Relaxed point defects in InNbO4 (P2/c)

Each is one defect in a periodic cell, named by the atoms that it adds and removes. Nearby atoms may have rearranged, and its site needn't be the most stable one. Unless it was free, the lattice is the bulk crystal's, which may come from another functional.

O in place of one Nb atom (In16Nb15O65, charge -3), loosely relaxed in r2SCAN+rVV10:
96
Lattice="9.6989 -5.775 0.0101 -9.6989 -5.775 -0.0101 0.1927 -5.775 -10.277" pbc="T T T"
O 1.365 -14.914 -10.156
O -3.318 -14.978 -9.99
O -3.202 -9.283 -9.948
O 1.508 -9.159 -9.945
O -3.508 -12.18 -9.79
O 1.709 -11.821 -9.816
O 1.322 -6.375 -9.772
O 6.163 -12.226 -9.732
O 2.68 -12.662 -9.085
In 0.213 -16.159 -8.976
Nb -2.295 -13.379 -8.981
In -4.725 -10.394 -9.036
In 5.01 -10.444 -9.02
Nb -2.219 -7.608 -9.004
Nb 2.595 -7.539 -8.992
In 0.17 -10.448 -8.946
O -0.977 -12.222 -8.243
O -5.841 -12.15 -8.211
O 3.502 -11.847 -8.179
O -1.01 -6.398 -8.205
O -1.295 -15.044 -8.034
O -1.191 -9.197 -7.989
O 3.66 -9.161 -8.026
O -5.873 -9.154 -7.858
O -3.321 -8.059 -7.389
O 1.499 -8.111 -7.436
O 6.32 -8.069 -7.367
O -3.503 -10.885 -7.257
O 1.348 -5.212 -7.274
O 1.308 -14.058 -7.168
O 1.199 -10.881 -7.161
O 6.068 -10.92 -7.216
Nb -7.189 -9.594 -6.565
In -4.875 -6.943 -6.56
Nb 2.566 -9.758 -6.486
In 0.099 -12.62 -6.415
Nb -2.311 -9.707 -6.391
Nb 7.344 -9.749 -6.404
In 0.151 -6.841 -6.45
In 4.931 -6.755 -6.412
O 3.776 -10.972 -5.661
O -5.946 -10.932 -5.598
O -1.069 -10.908 -5.598
O -1.072 -5.138 -5.634
O 3.616 -8.139 -5.507
O 8.392 -8.12 -5.455
O -6.106 -8.122 -5.382
O -1.253 -8.074 -5.446
O 1.445 -9.251 -4.924
O -3.394 -9.265 -4.81
O 6.278 -9.293 -4.798
O -3.608 -6.468 -4.713
O 1.236 -6.502 -4.657
O 1.524 -3.548 -4.689
O 1.233 -12.257 -4.628
O 6.107 -6.446 -4.639
In 4.881 -10.585 -3.863
In -4.864 -10.486 -3.874
Nb 2.553 -7.681 -3.896
Nb -2.349 -7.59 -3.856
In 0.151 -10.492 -3.833
Nb -7.263 -7.7 -3.81
Nb 7.342 -7.633 -3.844
In 0.109 -4.806 -3.843
O -1.114 -12.226 -3.064
O -5.94 -6.511 -3.064
O 3.764 -6.483 -3.059
O 3.453 -9.335 -3.029
O -1.097 -6.469 -2.993
O -1.309 -9.261 -2.899
O -1.285 -3.52 -2.902
O -6.168 -9.267 -2.776
O -3.454 -8.083 -2.267
O 1.415 -8.116 -2.321
O 6.302 -8.122 -2.234
O 1.376 -2.376 -2.184
O 1.235 -10.944 -2.112
O 1.215 -5.209 -2.059
O -3.639 -5.138 -2.073
O 6.064 -5.137 -2.104
Nb -2.402 -9.709 -1.32
In -4.863 -6.862 -1.272
In 4.893 -6.853 -1.273
Nb -2.347 -3.983 -1.298
In 0.061 -0.991 -1.288
Nb 2.493 -9.621 -1.166
Nb 2.409 -4.013 -1.193
In 0.176 -6.955 -1.138
O 3.755 -8.364 -0.553
O -1.201 -10.885 -0.459
O -1.065 -5.15 -0.479
O 3.805 -5.112 -0.538
O -6.077 -5.256 -0.438
O -1.388 -8.058 -0.317
O 3.493 -2.356 -0.258
O -1.33 -2.296 -0.335

O in place of one Nb atom (In16Nb15O65, charge -5), loosely relaxed in r2SCAN+rVV10:
96
Lattice="9.6989 -5.775 0.0101 -9.6989 -5.775 -0.0101 0.1927 -5.775 -10.277" pbc="T T T"
O -3.404 -14.954 -10.047
O -3.263 -9.184 -9.972
O 1.53 -9.141 -9.914
O -3.514 -12.133 -9.823
O 1.301 -6.36 -9.845
O 6.143 -12.188 -9.743
O 1.287 -12.085 -9.691
Nb -2.312 -13.352 -9.021
In 4.999 -10.454 -8.984
In 0.149 -10.42 -8.99
In -4.73 -10.347 -9.044
Nb -2.226 -7.54 -8.984
Nb 2.528 -7.421 -8.864
In 0.323 -16.12 -8.824
O 1.278 -13.115 -8.648
O -5.707 -12.15 -8.278
O -1.363 -15.05 -8.159
O -1.179 -12.101 -8.204
O -0.974 -6.373 -8.169
O 3.722 -9.013 -8.089
O -1.237 -9.169 -8.036
O 3.638 -11.509 -7.792
O -5.962 -9.181 -7.841
O 1.497 -8.21 -7.41
O 6.34 -8.083 -7.388
O -3.34 -8.003 -7.393
O 1.652 -5.581 -7.414
O -3.564 -10.825 -7.25
O 6.212 -10.895 -7.189
O 1.132 -10.799 -7.148
O 0.939 -14.787 -7.046
In 0.309 -12.776 -6.743
Nb 2.727 -9.913 -6.636
Nb -7.107 -9.743 -6.465
In -4.864 -6.837 -6.514
In 4.984 -6.811 -6.45
Nb -2.302 -9.705 -6.412
Nb 7.448 -9.714 -6.429
In 0.194 -6.883 -6.415
O -5.923 -11.059 -5.578
O -1.099 -10.892 -5.634
O 3.665 -8.195 -5.569
O -0.951 -5.094 -5.644
O -1.253 -13.794 -5.548
O -1.241 -8.084 -5.454
O 3.75 -10.965 -5.397
O -6.132 -8.137 -5.448
O 1.548 -9.295 -4.946
O 1.215 -12.354 -4.818
O -3.409 -9.25 -4.814
O 6.355 -9.267 -4.822
O -3.563 -6.449 -4.701
O 6.13 -6.423 -4.665
O 1.263 -6.488 -4.639
O 1.671 -3.613 -4.598
In 0.183 -10.506 -3.96
Nb 2.579 -7.749 -3.976
Nb 7.402 -7.606 -3.918
In -4.837 -10.508 -3.847
In 4.968 -10.525 -3.808
Nb -7.252 -7.624 -3.834
Nb -2.344 -7.613 -3.848
In 0.16 -4.793 -3.792
O -1.093 -12.186 -3.095
O -5.9 -6.514 -3.057
O 3.761 -6.488 -3.094
O 3.564 -9.251 -2.976
O -1.067 -6.476 -3.012
O -1.31 -9.297 -2.912
O -1.273 -3.48 -2.937
O -6.09 -9.201 -2.769
O 1.405 -8.122 -2.389
O 1.325 -10.987 -2.275
O -3.446 -8.057 -2.28
O 6.299 -8.051 -2.291
O 1.354 -2.33 -2.257
O -3.622 -5.106 -2.058
O 6.045 -5.129 -2.075
O 1.22 -5.132 -1.962
Nb -2.388 -9.707 -1.299
In -4.868 -6.855 -1.251
In 4.838 -6.847 -1.281
Nb -2.37 -3.875 -1.309
In 0.062 -0.909 -1.324
Nb 2.486 -9.577 -1.212
In 0.162 -6.94 -1.193
Nb 2.457 -3.872 -1.192
O 3.587 -8.22 -0.455
O -6.04 -5.163 -0.48
O -1.149 -5.057 -0.521
O 3.698 -5.113 -0.491
O -1.217 -10.867 -0.422
O -1.436 -8.024 -0.363
O -1.352 -2.216 -0.343
O 3.393 -2.23 -0.27
O 1.068 -9.312 -0.039

O in place of one Nb atom (In16Nb15O65, charge +2, atomic moments summing to 0.9 μB), loosely relaxed in r2SCAN+rVV10:
96
Lattice="9.6989 -5.775 0.0101 -9.6989 -5.775 -0.0101 0.1927 -5.775 -10.277" pbc="T T T"
O 1.362 -14.785 -10.081
O -3.131 -14.968 -9.892
O 1.4 -12.523 -9.883
O 1.614 -9.308 -9.941
O -3.252 -9.234 -9.925
O -3.49 -12.117 -9.782
O 1.375 -6.447 -9.817
O 6.079 -12.175 -9.679
O 1.805 -13.632 -9.323
Nb -2.202 -13.226 -9.072
In 5.055 -10.338 -9.073
In 0.246 -16.385 -8.988
In 0.12 -10.351 -8.984
In -4.8 -10.301 -9.005
Nb -2.291 -7.574 -8.995
Nb 2.653 -7.587 -9.001
O -5.841 -12.132 -8.222
O -0.946 -12.073 -8.205
O -1.052 -6.385 -8.176
O -1.214 -9.136 -7.967
O 3.883 -9.025 -7.974
O -0.775 -14.849 -7.861
O -6.172 -9.194 -7.888
O 2.834 -11.4 -7.767
O 1.519 -8.236 -7.487
O 0.53 -14.334 -7.4
O -3.412 -8.074 -7.394
O 6.554 -8.094 -7.422
O 1.449 -11.142 -7.345
O -3.548 -10.87 -7.271
O 1.369 -5.319 -7.265
O 6.058 -10.868 -7.23
Nb 2.768 -9.714 -6.471
In 0.138 -6.943 -6.463
In 5.054 -6.844 -6.511
Nb -7.137 -9.85 -6.428
Nb -2.331 -9.706 -6.409
In -4.802 -6.851 -6.438
In 0.01 -12.597 -6.318
Nb 7.325 -9.715 -6.311
O -1.069 -5.129 -5.686
O -5.906 -10.992 -5.604
O -0.995 -10.835 -5.635
O 3.863 -10.919 -5.514
O -6.212 -8.071 -5.529
O 3.675 -8.117 -5.53
O -1.273 -8.093 -5.444
O 8.385 -8.13 -5.354
O 1.516 -9.247 -4.965
O -3.408 -9.261 -4.808
O 6.29 -9.29 -4.777
O -8.24 -9.241 -4.837
O -3.602 -6.46 -4.69
O 1.26 -6.419 -4.706
O 6.122 -6.443 -4.684
O 1.242 -12.191 -4.64
Nb 2.525 -7.599 -3.95
Nb -7.217 -7.633 -3.867
Nb -2.378 -7.628 -3.864
In 0.057 -4.688 -3.899
In 4.983 -10.593 -3.781
In -4.762 -10.549 -3.836
In 0.188 -10.413 -3.82
Nb 7.34 -7.572 -3.762
O -1.116 -12.134 -3.053
O 3.763 -6.466 -3.063
O -1.141 -6.37 -3.144
O 3.56 -9.291 -3.013
O -5.947 -6.488 -3.046
O -6.152 -9.273 -2.907
O -1.26 -9.194 -2.862
O -1.296 -3.445 -2.854
O 1.442 -8.098 -2.39
O -3.435 -8.094 -2.233
O 6.254 -8.096 -2.208
O 1.408 -2.351 -2.241
O 1.203 -5.177 -2.086
O 1.2 -10.83 -2.004
O -3.613 -5.144 -2.026
O 6.067 -5.131 -2.021
In -0.002 -6.892 -1.465
Nb 2.656 -9.612 -1.357
Nb -2.356 -9.709 -1.299
In -4.835 -6.853 -1.258
Nb 2.445 -3.976 -1.317
Nb -2.365 -3.938 -1.258
In 0.062 -1.016 -1.318
In 4.83 -6.845 -1.228
O -6.034 -5.203 -0.478
O -1.082 -5.138 -0.489
O -1.135 -10.877 -0.438
O 3.629 -8.287 -0.42
O 3.677 -5.154 -0.438
O -1.338 -8.019 -0.345
O 3.543 -2.39 -0.283
O -1.352 -2.269 -0.294

O in place of one Nb atom (In16Nb15O65, charge +4, atomic moments summing to 0.9 μB), loosely relaxed in r2SCAN+rVV10:
96
Lattice="9.6989 -5.775 0.0101 -9.6989 -5.775 -0.0101 0.1927 -5.775 -10.277" pbc="T T T"
O 1.455 -14.893 -10.134
O -3.321 -9.203 -9.952
O -3.093 -14.964 -9.885
O 1.593 -12.604 -9.903
O 1.617 -9.319 -9.94
O 1.405 -6.475 -9.882
O -3.5 -12.104 -9.805
O 6.057 -12.172 -9.678
O 2.211 -13.667 -9.586
Nb -2.207 -13.197 -9.1
In 5.078 -10.312 -9.066
In 0.282 -16.452 -9.026
In -4.792 -10.333 -8.978
In 0.072 -10.286 -8.994
Nb -2.311 -7.566 -8.98
Nb 2.653 -7.609 -9.001
O -5.849 -12.148 -8.217
O -0.923 -12.078 -8.223
O -1.061 -6.371 -8.184
O -1.256 -9.119 -7.963
O 3.88 -9.033 -7.952
O -0.659 -14.846 -7.888
O -6.148 -9.198 -7.874
O 2.75 -11.354 -7.744
O 0.557 -14.307 -7.464
O 1.503 -8.234 -7.478
O -3.429 -8.075 -7.386
O 6.592 -8.099 -7.437
O 1.405 -11.116 -7.349
O -3.548 -10.893 -7.265
O 1.371 -5.289 -7.266
O 6.054 -10.867 -7.219
In 0.124 -6.917 -6.454
In 5.058 -6.863 -6.506
Nb -7.087 -9.868 -6.412
Nb -2.376 -9.686 -6.402
Nb 2.747 -9.679 -6.429
In -4.77 -6.851 -6.389
In -0.042 -12.573 -6.314
Nb 7.288 -9.703 -6.287
O -1.028 -10.823 -5.656
O -1.066 -5.097 -5.702
O -5.889 -11.018 -5.578
O 3.844 -10.932 -5.522
O -6.202 -8.077 -5.515
O 3.669 -8.117 -5.495
O -1.27 -8.089 -5.435
O 8.371 -8.127 -5.355
O -8.282 -9.211 -4.904
O 1.528 -9.241 -4.902
O 6.259 -9.283 -4.768
O -3.421 -9.241 -4.798
O 1.226 -12.183 -4.674
O -3.593 -6.439 -4.661
O 1.26 -6.406 -4.692
O 6.111 -6.448 -4.674
In 0.109 -10.417 -3.887
Nb -7.236 -7.617 -3.879
Nb 2.511 -7.569 -3.916
In 0.047 -4.66 -3.893
In 4.96 -10.593 -3.778
In -4.753 -10.538 -3.818
Nb -2.356 -7.61 -3.849
Nb 7.318 -7.574 -3.749
O -1.131 -12.131 -3.061
O -1.125 -6.353 -3.136
O -5.997 -6.449 -3.025
O 3.754 -6.448 -3.021
O -6.168 -9.259 -2.922
O -1.241 -9.181 -2.855
O 3.612 -9.242 -2.922
O -1.323 -3.434 -2.834
O 1.46 -8.109 -2.337
O 1.39 -2.368 -2.268
O -3.411 -8.097 -2.221
O 6.227 -8.087 -2.18
O 1.192 -10.916 -2.101
O 1.203 -5.175 -2.087
O -3.624 -5.161 -2.035
O 6.076 -5.123 -2.008
Nb 2.539 -9.781 -1.446
In 0.005 -6.867 -1.446
Nb -2.336 -9.713 -1.298
In -4.836 -6.87 -1.278
Nb 2.453 -3.979 -1.322
In 0.004 -1.107 -1.328
In 4.825 -6.825 -1.213
Nb -2.4 -3.956 -1.25
O -1.093 -10.897 -0.472
O -1.103 -5.154 -0.477
O -6.017 -5.15 -0.489
O 3.676 -5.149 -0.419
O 3.461 -8.231 -0.265
O -1.289 -8.03 -0.32
O 3.548 -2.39 -0.285
O -1.361 -2.313 -0.254

O in place of one Nb atom (In16Nb15O65, charge -2, atomic moments summing to 0.9 μB), loosely relaxed in r2SCAN+rVV10:
96
Lattice="9.6989 -5.775 0.0101 -9.6989 -5.775 -0.0101 0.1927 -5.775 -10.277" pbc="T T T"
O 1.375 -14.987 -10.109
O -3.318 -14.955 -10.006
O -3.223 -9.268 -9.964
O 1.536 -9.225 -9.951
O -3.496 -12.177 -9.805
O 1.316 -6.415 -9.78
O 6.14 -12.201 -9.738
O 1.702 -12.051 -9.705
In 0.18 -16.2 -8.967
Nb -2.287 -13.37 -8.98
O 2.584 -12.835 -8.991
In -4.71 -10.428 -9.031
In 5.021 -10.414 -9.04
Nb -2.243 -7.595 -9.019
Nb 2.584 -7.569 -8.994
In 0.147 -10.413 -8.947
O -0.969 -12.202 -8.25
O 3.473 -12.054 -8.281
O -5.846 -12.193 -8.218
O -1.034 -6.402 -8.194
O -1.307 -15.043 -8.036
O -1.212 -9.18 -7.992
O 3.632 -9.225 -8.037
O -5.908 -9.215 -7.892
O -3.349 -8.07 -7.41
O 1.481 -8.117 -7.434
O 6.31 -8.068 -7.383
O -3.503 -10.896 -7.252
O 1.325 -5.216 -7.266
O 1.317 -14.037 -7.182
O 1.24 -10.895 -7.209
O 6.039 -10.92 -7.241
Nb -7.194 -9.607 -6.577
Nb 2.537 -9.726 -6.454
In -4.813 -6.931 -6.496
In 0.092 -12.616 -6.419
Nb -2.313 -9.704 -6.399
Nb 7.333 -9.748 -6.41
In 0.143 -6.833 -6.436
In 4.927 -6.759 -6.409
O 3.757 -10.981 -5.702
O -5.946 -10.924 -5.611
O -1.06 -10.895 -5.612
O -1.087 -5.125 -5.634
O -1.268 -8.065 -5.451
O 3.596 -8.126 -5.501
O 8.382 -8.117 -5.463
O -6.111 -8.108 -5.411
O 1.418 -9.233 -4.91
O 6.26 -9.275 -4.814
O -3.406 -9.235 -4.825
O -3.609 -6.43 -4.702
O 1.52 -3.527 -4.695
O 1.232 -12.222 -4.645
O 1.227 -6.483 -4.641
O 6.104 -6.437 -4.64
In 4.863 -10.553 -3.871
In -4.849 -10.482 -3.897
Nb 2.542 -7.663 -3.875
Nb -2.36 -7.578 -3.861
In 0.13 -10.479 -3.824
Nb -7.262 -7.664 -3.846
Nb 7.339 -7.629 -3.85
In 0.116 -4.779 -3.839
O -1.124 -12.212 -3.073
O -5.945 -6.483 -3.082
O 3.749 -6.449 -3.065
O 3.46 -9.302 -3.014
O -1.111 -6.432 -3.021
O -1.316 -9.235 -2.897
O -1.282 -3.502 -2.897
O -6.138 -9.235 -2.811
O -3.454 -8.067 -2.272
O 1.392 -8.107 -2.31
O 6.296 -8.117 -2.237
O 1.383 -2.351 -2.21
O 1.225 -10.922 -2.109
O -3.634 -5.126 -2.085
O 6.038 -5.122 -2.096
O 1.22 -5.206 -2.007
Nb -2.408 -9.704 -1.322
In -4.864 -6.837 -1.286
In 4.885 -6.842 -1.289
Nb -2.354 -3.973 -1.301
Nb 2.441 -3.95 -1.257
In 0.052 -0.981 -1.302
In 0.093 -6.932 -1.223
Nb 2.473 -9.606 -1.143
O -1.22 -10.896 -0.468
O 3.658 -8.26 -0.525
O -6.049 -5.218 -0.455
O -1.061 -5.147 -0.47
O 3.737 -5.12 -0.501
O -1.375 -8.069 -0.314
O -1.332 -2.292 -0.328
O 3.496 -2.342 -0.276

O in place of one Nb atom (In16Nb15O65, charge -4, atomic moments summing to 0.9 μB), loosely relaxed in r2SCAN+rVV10:
96
Lattice="9.6989 -5.775 0.0101 -9.6989 -5.775 -0.0101 0.1927 -5.775 -10.277" pbc="T T T"
O 1.325 -15.092 -10.13
O -3.338 -14.999 -9.996
O -3.24 -9.23 -9.964
O 1.556 -9.203 -9.951
O 1.327 -12.037 -9.878
O -3.505 -12.179 -9.789
O 6.153 -12.215 -9.767
O 1.297 -6.41 -9.774
Nb -2.286 -13.388 -8.995
O 1.835 -12.85 -8.956
In 5.006 -10.496 -9.003
In -4.716 -10.388 -9.04
In 0.138 -10.412 -8.996
Nb -2.25 -7.584 -8.991
Nb 2.594 -7.535 -8.979
In 0.204 -16.228 -8.875
O -5.824 -12.128 -8.252
O -1.017 -12.193 -8.249
O -0.998 -6.434 -8.162
O -1.301 -15.036 -8.068
O 3.772 -9.042 -8.068
O -1.232 -9.2 -8.008
O -5.954 -9.195 -7.915
O 3.649 -11.533 -7.8
O 1.535 -8.185 -7.457
O -3.351 -8.046 -7.388
O 6.363 -8.047 -7.357
O -3.522 -10.876 -7.27
O 6.219 -10.907 -7.207
O 1.164 -10.84 -7.2
O 1.417 -5.339 -7.25
O 1.141 -14.269 -7.132
Nb 2.728 -9.905 -6.63
Nb -7.172 -9.64 -6.562
In 0.158 -12.607 -6.498
In -4.853 -6.834 -6.511
Nb -2.315 -9.714 -6.402
Nb 7.405 -9.72 -6.387
In 0.201 -6.927 -6.415
In 4.933 -6.781 -6.447
O -0.998 -5.119 -5.653
O -5.93 -10.952 -5.621
O -1.077 -10.899 -5.609
O 3.645 -8.183 -5.562
O -1.263 -8.092 -5.453
O 8.438 -8.057 -5.452
O 3.758 -10.927 -5.411
O -6.117 -8.11 -5.441
O 1.513 -9.293 -4.982
O -3.412 -9.261 -4.811
O 6.328 -9.272 -4.785
O 1.232 -12.263 -4.684
O -3.602 -6.45 -4.709
O 6.118 -6.426 -4.668
O 1.6 -3.564 -4.652
O 1.238 -6.525 -4.615
Nb 2.56 -7.778 -3.957
In -4.866 -10.525 -3.885
In 0.193 -10.458 -3.875
Nb -7.235 -7.654 -3.85
Nb -2.391 -7.62 -3.868
Nb 7.37 -7.593 -3.867
In 0.132 -4.773 -3.864
In 4.938 -10.523 -3.78
O -1.115 -12.174 -3.063
O -5.91 -6.52 -3.054
O 3.743 -6.503 -3.11
O -1.126 -6.437 -3.069
O 3.509 -9.282 -2.962
O -1.312 -9.267 -2.897
O -1.274 -3.479 -2.913
O -6.11 -9.232 -2.801
O 1.37 -8.166 -2.361
O -3.444 -8.065 -2.259
O 6.29 -8.079 -2.256
O 1.271 -10.943 -2.157
O 1.38 -2.337 -2.229
O -3.614 -5.13 -2.05
O 6.029 -5.124 -2.095
O 1.193 -5.149 -2.048
Nb -2.397 -9.727 -1.302
In 0.052 -6.931 -1.339
In 4.834 -6.852 -1.305
In -4.855 -6.839 -1.26
Nb -2.351 -3.911 -1.308
Nb 2.437 -3.943 -1.26
In 0.071 -0.953 -1.306
Nb 2.455 -9.572 -1.133
O 3.588 -8.21 -0.465
O -6.036 -5.185 -0.478
O -1.133 -5.124 -0.522
O 3.69 -5.145 -0.507
O -1.225 -10.908 -0.426
O -1.401 -8.07 -0.346
O -1.327 -2.272 -0.32
O 3.467 -2.314 -0.299

O in place of one In atom (In15Nb16O65, charge +1), loosely relaxed in r2SCAN+rVV10:
96
Lattice="9.6989 -5.775 0.0101 -9.6989 -5.775 -0.0101 0.1927 -5.775 -10.277" pbc="T T T"
O -3.382 -9.239 -10.005
O -3.192 -14.998 -9.906
O 1.569 -9.238 -9.93
O 1.142 -15.017 -9.769
O 1.319 -12.2 -9.767
O 6.107 -12.207 -9.786
O -3.512 -12.134 -9.838
O 1.463 -6.457 -9.811
O 0.23 -15.774 -9.085
Nb -2.251 -13.277 -9.14
In 0.163 -10.459 -8.984
In 5.046 -10.453 -9.014
In -4.721 -10.446 -8.951
Nb -2.27 -7.584 -9.01
Nb 2.595 -7.587 -8.958
Nb 2.571 -13.275 -8.842
O -0.594 -15.042 -8.395
O -5.767 -12.216 -8.191
O -0.989 -12.227 -8.204
O -1.12 -6.448 -8.189
O 3.834 -12.134 -8.127
O -6.159 -9.208 -8.062
O -1.244 -9.24 -8.042
O 3.709 -9.239 -7.961
O 6.606 -8.172 -7.448
O -3.414 -8.139 -7.423
O 1.506 -8.11 -7.378
O 1.458 -13.846 -7.32
O -3.519 -10.94 -7.236
O 1.316 -10.917 -7.223
O 6.173 -10.891 -7.224
O 1.405 -5.208 -7.156
In 0.095 -6.775 -6.528
In 0.075 -12.56 -6.375
Nb -7.181 -9.756 -6.414
Nb -2.315 -9.688 -6.433
Nb 2.572 -9.72 -6.429
In -4.701 -6.869 -6.392
In 5.019 -6.851 -6.427
Nb 7.267 -9.706 -6.258
O -1.03 -5.051 -5.686
O -5.872 -10.895 -5.624
O -1.062 -10.874 -5.614
O 3.797 -10.924 -5.612
O -1.26 -8.058 -5.481
O -6.112 -8.071 -5.424
O 3.611 -8.084 -5.441
O 8.412 -8.101 -5.423
O 6.219 -9.275 -4.78
O -8.26 -9.239 -4.811
O -3.407 -9.225 -4.836
O 1.497 -9.25 -4.797
O -3.556 -6.394 -4.669
O 1.222 -6.415 -4.671
O 1.225 -12.19 -4.617
O 6.111 -6.462 -4.647
In -4.786 -10.493 -3.851
Nb -7.235 -7.637 -3.857
Nb -2.333 -7.626 -3.855
Nb 2.45 -7.59 -3.902
In 0.048 -4.697 -3.857
In 4.888 -10.597 -3.827
In 0.083 -10.474 -3.844
Nb 7.375 -7.581 -3.768
O -1.1 -6.405 -3.079
O -1.097 -12.18 -3.02
O 3.717 -6.463 -3.036
O -6.009 -6.416 -3.032
O 3.571 -9.274 -2.868
O -6.164 -9.23 -2.87
O -1.309 -9.234 -2.906
O -1.371 -3.473 -2.898
O -3.457 -8.076 -2.279
O 1.402 -8.098 -2.249
O 6.216 -8.077 -2.235
O 1.388 -2.298 -2.22
O -3.679 -5.146 -2.073
O 1.191 -5.097 -2.082
O 6.011 -5.123 -2.066
O 1.17 -10.853 -2.033
Nb 2.513 -9.709 -1.376
Nb -2.387 -9.745 -1.305
In -4.869 -6.867 -1.306
In 0.059 -6.772 -1.316
Nb -2.446 -3.945 -1.264
Nb 2.447 -3.914 -1.26
In 4.798 -6.86 -1.247
In 0.04 -1.019 -1.178
O -1.226 -10.95 -0.559
O 3.657 -5.161 -0.457
O -6.045 -5.109 -0.465
O -1.192 -5.141 -0.465
O -1.339 -8.054 -0.393
O 3.553 -2.371 -0.269
O -1.379 -2.331 -0.322
O 3.259 -8.141 -0.235

O in place of one In atom (In15Nb16O65, charge -1), loosely relaxed in r2SCAN+rVV10:
96
Lattice="9.6989 -5.775 0.0101 -9.6989 -5.775 -0.0101 0.1927 -5.775 -10.277" pbc="T T T"
O -3.337 -14.98 -9.988
O -3.355 -9.248 -9.997
O 1.566 -9.312 -9.931
O 1.449 -6.569 -9.886
O 1.303 -12.256 -9.791
O -3.503 -12.205 -9.769
O 6.121 -12.22 -9.794
O 1.748 -15.231 -9.626
Nb -2.238 -13.435 -8.98
In -4.669 -10.516 -8.975
In 0.139 -10.511 -8.99
In 5.03 -10.471 -9.011
Nb -2.256 -7.579 -9.018
Nb 2.604 -7.615 -8.984
Nb 2.59 -13.325 -8.927
O 0.779 -15.88 -8.805
O -5.859 -12.176 -8.179
O -1.01 -12.204 -8.19
O 3.839 -12.152 -8.17
O -1.076 -6.447 -8.218
O -1.242 -9.252 -8.065
O -1.32 -14.974 -8.022
O 3.635 -9.267 -7.992
O -5.941 -9.141 -7.952
O -8.302 -10.691 -7.597
O -3.355 -8.099 -7.408
O 6.285 -8.076 -7.383
O 1.509 -8.05 -7.36
O 1.556 -13.774 -7.329
O -3.556 -10.906 -7.189
O 1.285 -10.886 -7.212
O 6.13 -10.902 -7.224
Nb 7.415 -9.699 -6.489
In 0.083 -6.748 -6.545
In 0.092 -12.589 -6.399
Nb -2.304 -9.688 -6.449
Nb 2.545 -9.709 -6.412
Nb -7.056 -9.61 -6.409
In -4.699 -6.825 -6.437
In 4.959 -6.842 -6.391
O -1.005 -5.097 -5.66
O -5.932 -10.901 -5.617
O -1.059 -10.879 -5.628
O 3.77 -10.913 -5.605
O -1.254 -8.066 -5.493
O 8.425 -8.084 -5.451
O -6.09 -8.072 -5.434
O 3.572 -8.097 -5.415
O -8.246 -9.228 -4.86
O -3.413 -9.227 -4.853
O 1.446 -9.25 -4.786
O 6.29 -9.217 -4.83
O 1.275 -6.384 -4.773
O -3.579 -6.416 -4.675
O 1.252 -12.199 -4.631
O 6.083 -6.414 -4.619
In 4.964 -10.509 -3.869
Nb -2.344 -7.632 -3.878
Nb 2.42 -7.603 -3.872
In 0.058 -4.701 -3.874
In -4.762 -10.485 -3.828
In 0.047 -10.509 -3.838
Nb -7.227 -7.612 -3.804
Nb 7.32 -7.642 -3.849
O -1.094 -12.248 -3.082
O 3.706 -6.469 -3.061
O -1.088 -6.43 -3.098
O -5.966 -6.43 -3.04
O -6.195 -9.258 -2.902
O 3.546 -9.291 -2.876
O -1.315 -9.241 -2.907
O -1.34 -3.483 -2.891
O -3.476 -8.107 -2.331
O 6.212 -8.119 -2.252
O 1.397 -8.107 -2.229
O 1.376 -2.306 -2.23
O -3.647 -5.163 -2.09
O 1.193 -5.134 -2.108
O 6 -5.131 -2.055
O 1.179 -10.873 -2.047
Nb 2.516 -9.761 -1.326
Nb -2.374 -9.744 -1.262
In -4.786 -6.89 -1.267
In 4.839 -6.859 -1.284
In -0.009 -6.824 -1.31
Nb -2.428 -3.951 -1.278
Nb 2.434 -3.95 -1.259
In -0.019 -1.015 -1.225
O -1.261 -10.979 -0.573
O -5.977 -5.158 -0.509
O 3.644 -5.185 -0.477
O -1.161 -5.134 -0.498
O -1.384 -8.071 -0.357
O 3.37 -8.13 -0.302
O 3.531 -2.387 -0.308
O -1.38 -2.346 -0.333
